Relaxed structures from a DFT study of interstitial H near the interface of HfO2/SiO2 on Si0.75Ge0.25(001) strained to Si

They can include metastable forms and reference structures, such as a clean host or a free molecule. Learned potentials proposed many of the starting structures, and made any amorphous part.

A periodic cell (Ge22H5Hf33O130Si100, net moment 1 μB), relaxed in r2SCAN:
290
Lattice="10.8885 0 0 0 10.8885 0 1.0626 -0.3853 38.1647" pbc="T T T"
O 2.808 2.793 0.083
O 8.314 8.153 0.142
Si 8.676 3.671 0.179
Si 4.049 3.852 0.226
Si 9.501 9.262 0.206
Si 1.523 1.827 0.331
Si 2.015 7.053 0.302
Si 4.038 9.433 0.294
Si 7.191 7.018 0.411
Si 7.454 1.682 0.496
Si 0.258 8.127 1.506
Ge 2.769 0.099 1.56
Si 5.659 2.733 1.609
Ge 5.572 8.225 1.649
Si 8.538 0.017 1.653
Si 3.087 5.503 1.65
Ge 10.894 2.868 1.775
Ge 8.31 5.413 1.755
Si 4.275 1.373 2.957
Ge 1.579 4.205 3.017
Si 9.833 6.783 2.977
Si 1.502 9.532 2.982
Ge 7.035 9.608 2.995
Si 6.904 4.085 3.116
Si 4.332 6.824 3.116
Si 9.755 1.338 3.155
Si 5.614 0.043 4.385
Ge 2.944 2.734 4.396
Si 8.331 2.725 4.431
Ge 8.409 8.146 4.367
Si 2.904 8.212 4.38
Si 0.24 -0.02 4.465
Si 0.223 5.504 4.454
Si 5.648 5.477 4.508
Si 1.579 1.369 5.816
Si 6.968 1.378 5.764
Si 4.265 4.12 5.803
Si 9.731 4.098 5.784
Si 7.039 6.822 5.832
Si 1.567 6.866 5.773
Si 9.737 9.533 5.778
Si 4.284 9.552 5.778
Ge 8.348 0.009 7.145
Si 2.962 0.045 7.176
Si 0.202 2.736 7.17
Ge 5.613 2.727 7.163
Ge 2.905 5.491 7.176
Si 8.41 5.473 7.182
Si 5.655 8.194 7.172
Ge 11.067 8.163 7.181
Si 9.732 1.373 8.537
Si 4.287 1.378 8.595
Si 1.539 4.11 8.557
Ge 7.002 4.123 8.558
Si 4.316 6.825 8.559
Si 9.721 6.808 8.606
Si 7.003 9.539 8.569
Ge 1.569 9.572 8.557
Si 5.684 0.032 9.941
Si 11.033 0.007 9.923
Si 2.942 2.798 9.912
Ge 8.357 2.7 9.965
Si 5.631 5.472 9.958
Si 11.091 5.453 9.958
Ge 2.96 8.178 9.97
Si 8.356 8.188 9.953
Si 1.548 1.401 11.146
Si 9.699 4.117 11.297
Si 1.557 6.808 11.338
Si 6.982 6.834 11.301
Si 4.369 9.567 11.3
Si 6.996 1.344 11.408
Si 4.305 4.116 11.369
Si 9.691 9.546 11.364
Ge 2.952 0.11 12.521
Ge 11.052 2.663 12.56
Si 2.971 5.534 12.716
Ge 8.329 5.477 12.706
Si 11.091 8.181 12.693
Si 8.331 -0.023 12.811
Si 5.655 2.732 12.774
Ge 5.677 8.194 12.762
Ge 1.559 4.073 13.902
Si 1.64 9.596 13.887
Si 4.282 1.331 14.091
Si 9.763 1.319 14.078
Si 9.739 6.849 14.092
Si 6.978 4.102 14.173
Si 4.231 6.911 14.198
Ge 7.029 9.524 14.365
Si 2.634 2.5 15.246
Si 10.913 5.211 15.249
Si 0.538 0.174 15.313
Si 8.705 2.967 15.335
Si 3.251 8.767 15.367
Si 5.047 10.417 15.416
Si 5.832 5.756 15.461
Si 8.246 7.831 15.64
O 1.562 1.373 15.756
O 9.81 4.1 15.814
O 7.056 6.747 15.9
H 0.792 5.822 16.355
O 3.063 3.3 16.592
O 8.167 2.19 16.67
O 11.178 10.24 16.717
H 5.284 -0.039 16.824
O 2.463 8.642 16.835
O 5.106 5.405 16.88
O 8.892 8.071 17.135
Si 1.265 9.356 17.691
Si 2.587 3.374 18.136
O 6.465 3.544 18.056
Si 7.85 2.71 18.17
O 1.061 3.966 18.242
O 10.025 5.901 18.171
Si 5.306 4.648 18.285
Si 9.779 7.49 18.374
O 11.211 8.243 18.392
O 9.218 3.459 18.663
O 2.679 1.896 18.757
O 3.819 4.216 18.806
Si 10.495 4.48 18.818
O 1.953 10.259 18.844
O 7.441 1.492 19.127
O 5.943 5.573 19.454
Si 2.058 0.749 19.693
O 8.994 7.73 19.801
O 11.444 1.269 20.055
O 6.657 10.063 20.145
Si 7.522 0.539 20.417
O 10.722 4.726 20.389
O 9.117 0.248 20.604
O 2.919 0.558 21.042
Si 6.381 5.181 20.967
Si 10.38 1.024 21.221
O 7.824 4.522 21.237
Si 9.188 7.983 21.395
Hf 5.99 8.791 21.476
O 5.276 4.148 21.594
O 6.378 6.653 21.673
O 7.064 1.205 21.807
O 3.242 5.746 21.824
O 10.359 8.945 21.752
Hf 9.708 4.453 21.995
O 4.139 8.219 22.041
O 10.021 2.407 22.064
O 9.314 6.571 22.246
O 7.848 8.565 22.222
O 2.845 3.128 22.326
O 1.54 7.686 22.312
Si 3.881 4.354 22.351
O 11.035 0.27 22.501
Si 3.004 7.173 22.53
O 5.382 10.268 22.738
Hf 3.141 1.022 22.952
O 11.284 4.803 23.308
Hf 0.686 9.223 23.289
Hf 7.573 6.627 23.498
O 2.577 9.942 23.452
Hf 6.57 0.839 23.697
O 4.895 1.948 23.746
O 1.582 1.801 23.895
O 3.832 4.589 24.009
O 6.461 4.997 23.977
Hf 10.426 1.527 24.123
O 8.851 4.853 24.112
O 8.4 1.969 24.166
O 3.338 7.196 24.206
O 5.871 7.605 24.201
Hf 1.838 3.816 24.334
Hf 4.43 9.182 24.289
O 11.455 7.816 24.822
Hf 10.422 6.021 24.894
O 8.724 7.442 24.95
O 10.627 10.588 24.896
Hf 5.03 5.911 25.143
O 6.213 10.135 25.052
O 3.708 0.324 25.217
Hf 7.494 3.594 25.171
O 10.991 3.061 25.419
O 1.372 5.467 25.627
O 6.573 1.658 25.707
Hf 4.534 2.186 25.884
O 2.709 2.998 26.059
O 5.579 3.999 26.087
Hf 2.148 7.303 26.171
O 3.707 8.759 26.191
O 6.693 6.257 26.479
O 3.751 6.01 26.667
O 8.594 9.756 26.684
O 9.784 5.982 26.768
Hf 6.809 -0.259 26.918
Hf 8.29 7.572 26.945
O 1.447 0.761 27.007
O 1.272 9.105 27.029
Hf 10.512 10.405 26.951
O 7.988 3.742 27.062
Hf 3.011 10.46 27.064
O 9.915 1.438 27.191
Hf 0.93 2.7 27.317
O 4.683 0.874 27.511
O 6.483 8.8 27.711
Hf 6.502 4.9 28.047
O 1.935 6.887 28.23
O 9.965 7.931 28.181
O 7.259 1.118 28.35
O 10.382 3.899 28.358
Hf 8.868 2.481 28.536
O 2.232 3.774 28.479
O 4.897 3.65 28.605
Hf 3.369 5.454 28.651
O 8.016 6.155 28.701
Hf 9.948 5.84 28.911
O 5.214 6.37 29.002
O 2.762 9.705 29.024
O 10.61 10.32 29.034
Hf 0.826 8.497 29.137
Hf 5.59 1.866 29.362
O 0.914 1.851 29.504
Hf 5.752 8.309 29.541
O 7.29 3.455 29.559
O 5.402 10.468 29.815
O 3.72 1.493 30.053
O 11.062 6.923 30.274
O 9.27 1.869 30.431
Hf 2.345 2.952 30.36
O 2.898 5.096 30.538
O 7.37 8.163 30.511
Hf 10.889 0.475 30.744
Hf 3.6 10.348 30.675
O 9.527 4.66 30.884
O 4.391 8.453 31.042
O 0.911 9.348 31.045
O 5.838 2.499 31.392
Hf 7.918 3.23 31.552
O 1.937 0.846 31.758
O 1.039 3.677 31.806
Si 10.561 4.495 32.106
Si 7.697 8.387 32.077
O 3.485 3.364 32.231
O 7.066 4.92 32.226
Hf 11.153 7.857 32.299
O 9.865 0.075 32.432
O 2.38 7.198 32.417
O 9.161 7.838 32.356
O 7.443 9.941 32.415
Hf 2.498 5.17 32.615
Si 4.821 2.591 32.669
O 7.789 1.687 32.778
O 11.22 5.8 32.783
O 6.488 7.581 32.904
O 3.204 9.825 32.852
O 4.255 1.104 33.038
Si 8.383 0.222 33.059
Si 2.741 0.463 33.144
O 4.712 5.932 33.085
Hf 4.044 7.937 33.112
O 9.727 3.579 33.197
Si 6.361 5.928 33.237
O 5.432 3.314 33.998
O 11.2 8.705 34.092
O 1.918 0.766 34.463
O 2.445 5.176 34.577
O 8.207 0.002 34.675
O 7.161 5.834 34.657
Si 9.959 3.406 34.858
O 3.414 7.593 34.974
O 11.507 2.894 35.162
O 8.82 2.404 35.374
O 9.582 4.873 35.418
O 9.266 7.443 35.387
O 3.479 2.531 35.473
Si 5.107 2.784 35.524
Si 10.761 8.114 35.52
O 6.183 1.551 35.649
Si 1.941 1.965 35.565
Si 8.464 6.052 35.614
Si 2.443 6.427 35.599
Si 7.786 1.181 35.698
O 11.82 6.947 35.881
O 5.44 3.77 36.784
O 10.827 9.187 36.772
O 1.818 1.298 37.036
O 2.859 5.858 37.069
O 7.833 6.048 37.112
O 8.069 0.68 37.2
H 10.819 3.404 37.347
H 5.751 9.621 37.252
H 8.523 3.746 37.571
O 4.019 7.917 37.987

A periodic cell (Ge22H5Hf33O130Si100, charge +1), relaxed in HSE06:
290
Lattice="10.8885 0 0 0 10.8885 0 1.0626 -0.3853 38.1647" pbc="T T T"
O 8.269 8.217 0.13
Si 9.447 9.331 0.207
Si 3.994 9.477 0.211
Si 1.487 1.96 0.252
Si 7.178 7.046 0.387
Si 1.916 7.2 0.449
Si 7.497 1.862 0.526
Si 9.1 3.648 0.5
H 5.013 3.675 0.855
Ge 2.848 0.27 1.44
Si 8.512 0.111 1.642
Si 0.156 8.248 1.56
Ge 5.545 8.28 1.57
Ge 8.283 5.475 1.748
Si 3.021 5.65 1.744
Si 5.77 2.799 1.794
Ge 10.88 2.811 1.801
Si 1.554 9.662 2.912
Si 4.292 1.432 2.98
Ge 1.529 4.243 3.014
Si 9.791 6.839 3.003
Ge 7.001 9.668 2.951
Si 4.393 6.91 3.127
Si 9.749 1.328 3.212
Si 6.991 4.168 3.229
Si 2.919 8.297 4.341
Si 5.616 0.087 4.386
Ge 2.927 2.796 4.379
Ge 8.379 8.221 4.356
Si 0.277 0.01 4.474
Si 8.384 2.767 4.492
Si 5.669 5.543 4.543
Si 0.203 5.562 4.458
Si 1.573 6.938 5.736
Si 1.587 1.426 5.822
Si 6.971 1.425 5.767
Si 4.256 4.177 5.792
Si 9.759 4.153 5.825
Si 4.289 9.607 5.781
Si 9.741 9.578 5.768
Si 7.043 6.9 5.857
Ge 8.36 0.062 7.139
Si 2.968 0.099 7.174
Si 0.223 2.787 7.189
Ge 5.605 2.778 7.15
Si 8.412 5.53 7.189
Ge 2.903 5.56 7.156
Ge 11.065 8.206 7.167
Si 5.653 8.257 7.185
Si 9.737 1.423 8.537
Ge 6.997 4.173 8.549
Ge 1.567 9.621 8.544
Si 4.293 1.426 8.594
Si 1.555 4.17 8.554
Si 4.316 6.876 8.555
Si 9.729 6.854 8.607
Si 7.014 9.594 8.568
Si 5.693 0.082 9.934
Si 11.033 0.051 9.914
Si 2.952 2.852 9.903
Si 5.628 5.519 9.948
Si 8.361 8.236 9.944
Ge 8.354 2.749 9.956
Si 11.098 5.498 9.952
Ge 2.958 8.227 9.961
Si 1.551 1.45 11.123
Si 9.702 4.164 11.284
Si 1.559 6.853 11.331
Si 6.984 6.879 11.283
Si 4.377 9.611 11.286
Si 6.997 1.389 11.402
Si 4.31 4.162 11.362
Si 9.693 9.59 11.354
Ge 2.957 0.157 12.497
Ge 11.051 2.701 12.541
Ge 8.33 5.522 12.688
Si 2.976 5.579 12.702
Ge 5.682 8.234 12.748
Si 11.089 8.221 12.679
Si 8.331 0.016 12.796
Si 5.655 2.774 12.762
Ge 1.56 4.114 13.879
Si 1.647 9.635 13.856
Si 4.283 1.37 14.072
Si 9.765 1.354 14.058
Si 6.983 4.142 14.149
Si 9.737 6.89 14.077
Si 4.239 6.946 14.183
Ge 7.033 9.561 14.351
Si 2.631 2.534 15.223
Si 10.906 5.245 15.225
Si 0.542 0.205 15.282
Si 8.701 3 15.31
Si 3.255 8.802 15.333
Si 5.84 5.786 15.447
Si 5.047 10.452 15.389
Si 8.247 7.865 15.631
O 1.558 1.406 15.716
O 9.803 4.134 15.774
O 7.054 6.787 15.873
H 0.777 5.849 16.338
O 8.157 2.222 16.639
O 3.049 3.325 16.572
O 11.186 10.264 16.678
H 5.281 -0.007 16.797
O 2.463 8.666 16.792
O 5.134 5.409 16.864
O 8.891 8.09 17.126
Si 1.269 9.379 17.651
Si 7.851 2.717 18.148
Si 2.577 3.401 18.114
O 6.452 3.528 18.06
O 1.056 3.997 18.224
O 10.036 5.928 18.164
Si 5.308 4.648 18.269
Si 9.787 7.515 18.359
O 11.215 8.272 18.356
O 9.21 3.488 18.625
O 2.657 1.924 18.736
O 3.815 4.234 18.777
Si 10.489 4.5 18.799
O 1.963 10.28 18.799
O 7.479 1.486 19.102
O 5.945 5.563 19.445
Si 2.051 0.762 19.656
O 9.019 7.751 19.794
O 11.433 1.251 20.034
O 6.656 10.062 20.122
Si 7.523 0.533 20.394
O 10.702 4.715 20.373
O 9.113 0.234 20.611
O 2.916 0.569 21
Si 6.369 5.168 20.958
Si 10.381 1.008 21.207
O 7.807 4.512 21.245
Si 9.182 7.969 21.393
Hf 5.986 8.774 21.437
O 5.262 4.142 21.583
O 6.359 6.636 21.667
O 7.05 1.197 21.78
O 3.233 5.742 21.83
O 10.337 8.926 21.801
Hf 9.697 4.441 21.98
O 10.025 2.39 22.054
O 4.149 8.205 22.064
O 9.298 6.551 22.229
O 7.829 8.536 22.199
O 2.835 3.131 22.319
Si 3.873 4.35 22.345
O 1.549 7.689 22.316
O 11.049 0.26 22.484
Si 3.006 7.167 22.539
O 5.411 10.226 22.728
Hf 3.116 1.014 22.907
O 11.266 4.787 23.304
Hf 0.695 9.216 23.296
O 2.593 9.944 23.436
Hf 7.558 6.604 23.484
Hf 6.568 0.818 23.666
O 4.867 1.894 23.722
O 1.579 1.799 23.877
O 3.831 4.571 24.002
O 6.455 4.976 23.987
Hf 10.428 1.518 24.096
O 8.842 4.836 24.102
O 8.397 1.95 24.156
O 3.334 7.18 24.213
O 5.866 7.57 24.223
Hf 1.834 3.808 24.322
Hf 4.436 9.163 24.281
O 11.456 7.805 24.829
Hf 10.416 6.008 24.88
O 8.719 7.408 24.938
O 10.644 10.59 24.893
O 6.216 10.12 25.043
O 3.702 0.289 25.248
Hf 7.489 3.574 25.166
Hf 5.026 5.883 25.152
O 10.992 3.039 25.407
O 1.364 5.454 25.614
O 6.557 1.644 25.671
Hf 4.52 2.15 25.846
O 2.7 2.98 26.044
O 5.575 3.971 26.095
Hf 2.145 7.282 26.177
O 3.698 8.737 26.19
O 6.691 6.232 26.488
O 3.744 5.988 26.683
O 8.617 9.727 26.673
O 9.779 5.963 26.762
Hf 8.3 7.537 26.933
Hf 10.532 10.398 26.945
Hf 6.834 10.597 26.895
O 1.459 0.741 27.034
O 1.274 9.085 27.049
O 7.98 3.714 27.063
Hf 3.019 10.431 27.08
O 9.93 1.425 27.192
Hf 0.926 2.681 27.291
O 4.685 0.873 27.506
O 6.523 8.777 27.72
Hf 6.501 4.88 28.044
O 1.922 6.855 28.239
O 9.966 7.883 28.199
O 7.258 1.099 28.319
O 10.379 3.873 28.353
Hf 8.868 2.459 28.525
O 2.224 3.741 28.483
O 4.888 3.652 28.627
Hf 3.367 5.429 28.659
O 8.014 6.134 28.706
Hf 9.948 5.815 28.901
O 5.211 6.356 29.016
O 10.603 10.287 29.035
Hf 11.698 8.467 29.148
O 2.753 9.663 29.059
Hf 5.581 1.845 29.306
O 0.88 1.814 29.541
O 7.287 3.426 29.546
Hf 5.815 8.276 29.551
O 5.412 10.41 29.78
O 3.723 1.446 30.04
Hf 2.333 2.898 30.339
O 11.055 6.879 30.296
O 9.231 1.817 30.43
O 2.875 5.057 30.555
O 7.424 8.189 30.558
Hf 3.639 10.309 30.672
Hf 10.854 0.43 30.759
O 9.543 4.596 30.899
O 4.454 8.418 31.068
O 11.724 9.295 31.07
O 5.845 2.416 31.345
Hf 7.913 3.184 31.53
O 1.928 0.75 31.739
O 1.054 3.608 31.828
Si 10.578 4.427 32.112
Si 7.729 8.382 32.127
O 3.481 3.294 32.191
O 7.095 4.878 32.229
Hf 11.167 7.783 32.308
O 2.428 7.121 32.445
O 9.184 7.831 32.44
O 9.85 0.091 32.501
O 7.452 9.915 32.526
Si 4.804 2.489 32.587
Hf 2.513 5.1 32.607
O 7.766 1.684 32.803
O 11.257 5.724 32.788
O 6.513 7.544 32.915
O 3.202 9.733 32.857
O 4.23 1.012 32.976
Si 8.368 0.235 33.126
Si 2.717 0.363 33.119
O 4.769 5.875 33.114
Hf 4.101 7.872 33.091
O 9.742 3.534 33.215
Si 6.417 5.891 33.244
O 5.411 3.219 33.902
O 11.356 8.538 34.149
O 1.869 0.653 34.427
O 2.492 5.112 34.628
O 7.269 5.821 34.641
O 8.133 0.089 34.753
Si 9.964 3.38 34.861
O 3.559 7.499 35.028
O 11.479 2.803 35.174
O 3.425 2.41 35.376
O 8.766 2.494 35.438
Si 5.01 2.822 35.422
O 9.681 4.854 35.437
Si 1.891 1.846 35.52
O 9.416 7.375 35.464
Si 8.553 6.017 35.623
Si 2.574 6.365 35.612
Si 10.908 8.037 35.597
Si 7.738 1.282 35.764
O 6.148 1.721 35.799
O 1.136 6.933 36.096
O 5.091 4.082 36.468
O 10.897 9.171 36.79
O 1.787 1.202 37.002
O 7.897 5.98 37.109
H 5.693 9.555 37.117
O 3.067 5.7 37.181
O 8.05 0.824 37.273
H 10.718 3.652 37.354
Si 4.128 4.348 37.753
O 3.401 2.931 38.015
O 3.894 7.993 37.972

A periodic cell (Ge22H5Hf33O130Si100, net moment 1 μB), relaxed in HSE06:
290
Lattice="10.8885 0 0 0 10.8885 0 1.0626 -0.3853 38.1647" pbc="T T T"
O 2.951 2.797 0.017
O 8.374 8.084 0.152
Si 9.523 9.234 0.221
Si 1.685 1.799 0.296
Si 2.012 7.092 0.312
Si 4.117 9.391 0.288
H 5.318 3.656 0.381
Si 7.236 6.963 0.418
Si 7.574 1.769 0.535
Si 9.173 3.555 0.519
Ge 2.883 0.081 1.533
Si 0.287 8.145 1.538
Si 8.582 0.014 1.637
Si 3.076 5.532 1.646
Ge 5.635 8.185 1.644
Ge 0.134 2.756 1.757
Ge 8.339 5.376 1.762
Si 5.979 2.544 2.011
Si 4.31 1.32 3.03
Ge 1.598 4.213 3.01
Si 9.854 6.778 2.985
Si 1.581 9.538 2.981
Ge 7.068 9.613 2.988
Si 4.391 6.796 3.113
Si 9.829 1.288 3.171
Si 7.056 4.116 3.284
Si 5.661 0.007 4.426
Ge 2.968 2.745 4.388
Si 2.973 8.197 4.375
Ge 8.446 8.152 4.366
Si 0.313 -0.043 4.482
Si 8.468 2.708 4.5
Si 0.25 5.501 4.46
Si 5.696 5.488 4.557
Si 1.638 1.362 5.831
Si 7.035 1.363 5.766
Si 4.308 4.105 5.809
Si 9.831 4.086 5.848
Si 1.62 6.856 5.76
Si 4.344 9.513 5.813
Si 9.792 9.518 5.782
Si 7.094 6.834 5.861
Si 3.019 0.03 7.18
Ge 8.407 -0.003 7.153
Si 0.287 2.721 7.213
Ge 5.666 2.711 7.157
Ge 2.952 5.482 7.178
Si 8.464 5.465 7.194
Ge 0.23 8.145 7.178
Si 5.71 8.177 7.212
Si 9.785 1.362 8.548
Si 4.342 1.365 8.598
Si 1.608 4.103 8.582
Ge 7.045 4.115 8.557
Si 4.364 6.804 8.574
Si 9.774 6.797 8.613
Si 7.061 9.533 8.584
Ge 1.614 9.563 8.555
Si 5.737 0.025 9.945
Si 11.08 -0.008 9.928
Si 3.006 2.787 9.923
Ge 8.4 2.691 9.964
Si 11.141 5.442 9.963
Si 5.675 5.454 9.966
Ge 3.004 8.169 9.97
Si 8.409 8.178 9.957
Si 1.596 1.391 11.139
Si 9.742 4.11 11.292
Si 1.601 6.8 11.34
Si 7.026 6.825 11.294
Si 4.415 9.56 11.295
Si 7.039 1.336 11.412
Si 4.356 4.102 11.382
Si 9.738 9.535 11.368
Ge 3 0.103 12.517
Ge 11.091 2.649 12.549
Si 3.017 5.528 12.711
Ge 8.37 5.47 12.698
Si 11.132 8.168 12.693
Si 8.372 -0.035 12.805
Si 5.699 2.719 12.78
Ge 5.719 8.184 12.752
Ge 1.595 4.067 13.885
Si 1.681 9.586 13.875
Si 4.321 1.323 14.094
Si 9.797 1.311 14.069
Si 9.773 6.841 14.088
Si 7.018 4.1 14.162
Si 4.27 6.908 14.19
Ge 7.064 9.514 14.353
Si 2.662 2.491 15.234
Si 10.943 5.199 15.235
Si 0.574 0.164 15.29
Si 8.735 2.961 15.32
Si 5.869 5.752 15.448
Si 3.287 8.762 15.356
Si 5.084 10.404 15.406
Si 8.275 7.825 15.63
O 1.594 1.36 15.73
O 9.843 4.087 15.792
O 7.089 6.74 15.892
H 0.815 5.801 16.349
O 3.059 3.294 16.584
O 8.18 2.194 16.653
O 11.212 10.231 16.692
H 5.327 -0.063 16.815
O 2.499 8.642 16.824
O 5.135 5.393 16.859
O 8.917 8.076 17.123
Si 1.294 9.354 17.67
O 6.469 3.532 18.049
Si 2.585 3.379 18.124
Si 7.859 2.709 18.151
O 1.066 3.981 18.243
O 10.044 5.912 18.163
Si 5.314 4.638 18.266
Si 9.803 7.5 18.36
O 11.237 8.245 18.372
O 9.218 3.474 18.64
O 2.661 1.906 18.753
O 3.825 4.215 18.781
Si 10.497 4.488 18.808
O 1.968 10.263 18.825
O 7.461 1.49 19.107
O 5.939 5.561 19.44
Si 2.044 0.751 19.676
O 9.021 7.746 19.786
O 11.423 1.245 20.036
O 6.637 10.071 20.123
Si 7.506 0.54 20.399
O 10.697 4.72 20.381
O 9.097 0.245 20.612
O 2.898 0.573 21.027
Si 6.348 5.182 20.961
Si 10.365 1.021 21.208
O 7.786 4.527 21.252
Si 9.168 7.982 21.384
Hf 5.961 8.792 21.444
O 5.235 4.162 21.586
O 6.335 6.654 21.658
O 7.033 1.207 21.782
O 3.206 5.762 21.825
O 10.316 8.948 21.789
O 10.004 2.406 22.048
Hf 9.678 4.457 21.983
O 4.116 8.228 22.035
O 9.282 6.568 22.226
O 7.813 8.549 22.186
O 2.809 3.15 22.323
Si 3.845 4.371 22.346
O 1.519 7.708 22.309
O 11.025 0.279 22.49
Si 2.979 7.191 22.527
O 5.385 10.25 22.728
Hf 3.091 1.037 22.934
O 11.238 4.81 23.306
Hf 0.665 9.237 23.294
O 2.562 9.957 23.44
Hf 7.537 6.631 23.477
Hf 6.54 0.846 23.671
O 4.849 1.932 23.719
O 1.544 1.827 23.881
O 3.8 4.6 24.001
O 6.429 5.008 23.978
Hf 10.397 1.543 24.102
O 8.814 4.863 24.1
O 8.367 1.981 24.15
O 3.311 7.211 24.199
O 5.841 7.606 24.2
Hf 1.803 3.836 24.329
Hf 4.407 9.191 24.278
O 11.423 7.829 24.821
Hf 10.383 6.034 24.885
O 8.687 7.438 24.934
O 10.601 10.613 24.888
O 6.176 10.155 25.045
Hf 4.999 5.918 25.143
O 3.664 0.336 25.221
Hf 7.457 3.606 25.165
O 10.958 3.07 25.408
O 1.334 5.485 25.614
O 6.53 1.677 25.672
Hf 4.492 2.19 25.849
O 2.67 3.009 26.044
O 5.542 4.008 26.081
Hf 2.115 7.317 26.171
O 3.665 8.778 26.18
O 6.655 6.271 26.479
O 3.714 6.028 26.665
O 8.569 9.765 26.667
O 9.743 5.997 26.761
Hf 6.787 -0.25 26.902
Hf 8.258 7.579 26.932
Hf 10.485 10.431 26.945
O 1.413 0.776 27.013
O 1.237 9.123 27.031
O 7.943 3.756 27.058
Hf 2.973 10.471 27.067
O 9.882 1.459 27.186
Hf 0.885 2.713 27.304
O 4.647 0.901 27.492
O 6.47 8.819 27.716
Hf 6.465 4.92 28.045
O 1.899 6.904 28.224
O 9.929 7.931 28.176
O 7.216 1.14 28.322
O 10.337 3.914 28.352
Hf 8.827 2.498 28.528
O 2.187 3.784 28.467
O 4.854 3.688 28.609
Hf 3.334 5.466 28.649
O 7.975 6.182 28.698
Hf 9.907 5.856 28.901
O 5.174 6.396 29.004
O 2.714 9.72 29.038
O 10.565 10.328 29.022
Hf 11.665 8.509 29.136
Hf 5.538 1.88 29.317
O 0.845 1.862 29.513
O 7.25 3.473 29.544
Hf 5.74 8.33 29.548
O 5.361 10.479 29.783
O 3.671 1.504 30.028
Hf 2.288 2.96 30.34
O 11.017 6.926 30.267
O 9.198 1.865 30.422
O 2.835 5.102 30.527
O 7.346 8.244 30.547
Hf 10.821 0.479 30.747
Hf 3.578 10.367 30.673
O 9.492 4.639 30.905
O 4.381 8.481 31.049
O 11.699 9.349 31.046
O 5.803 2.466 31.342
Hf 7.869 3.236 31.538
O 1.874 0.827 31.741
O 1.008 3.671 31.815
Si 10.53 4.481 32.12
Si 7.672 8.416 32.117
O 3.444 3.36 32.174
O 7.034 4.925 32.228
Hf 11.114 7.848 32.303
O 2.356 7.19 32.41
O 9.127 7.841 32.373
O 9.815 0.128 32.465
O 7.421 9.951 32.527
Si 4.762 2.555 32.588
Hf 2.465 5.167 32.61
O 7.739 1.719 32.79
O 11.196 5.792 32.772
O 3.14 9.808 32.839
O 6.463 7.586 32.915
O 4.183 1.076 32.963
Si 8.345 0.271 33.118
Si 2.668 0.439 33.125
O 4.699 5.94 33.099
Hf 4.015 7.934 33.11
O 9.721 3.574 33.229
Si 6.347 5.936 33.246
O 5.386 3.282 33.892
O 11.157 8.703 34.094
O 1.847 0.735 34.447
O 2.42 5.191 34.576
O 8.158 0.124 34.745
O 7.171 5.841 34.655
Si 9.941 3.433 34.886
O 3.39 7.603 34.972
O 11.455 2.853 35.22
O 3.411 2.508 35.359
O 8.746 2.531 35.45
Si 5.009 2.856 35.419
O 9.62 4.917 35.419
O 9.236 7.467 35.419
Si 10.741 8.121 35.529
Si 1.902 1.926 35.555
Si 8.468 6.057 35.622
Si 2.423 6.439 35.6
O 6.13 1.699 35.718
Si 7.726 1.305 35.761
O 11.799 6.953 35.868
O 5.165 4.029 36.523
O 10.828 9.181 36.788
O 1.903 1.277 37.038
O 2.824 5.897 37.084
O 7.868 5.97 37.128
H 5.834 9.564 37.241
O 8.015 0.852 37.275
H 10.689 3.615 37.354
O 4.05 7.922 37.988
Si 5.004 3.712 38.134
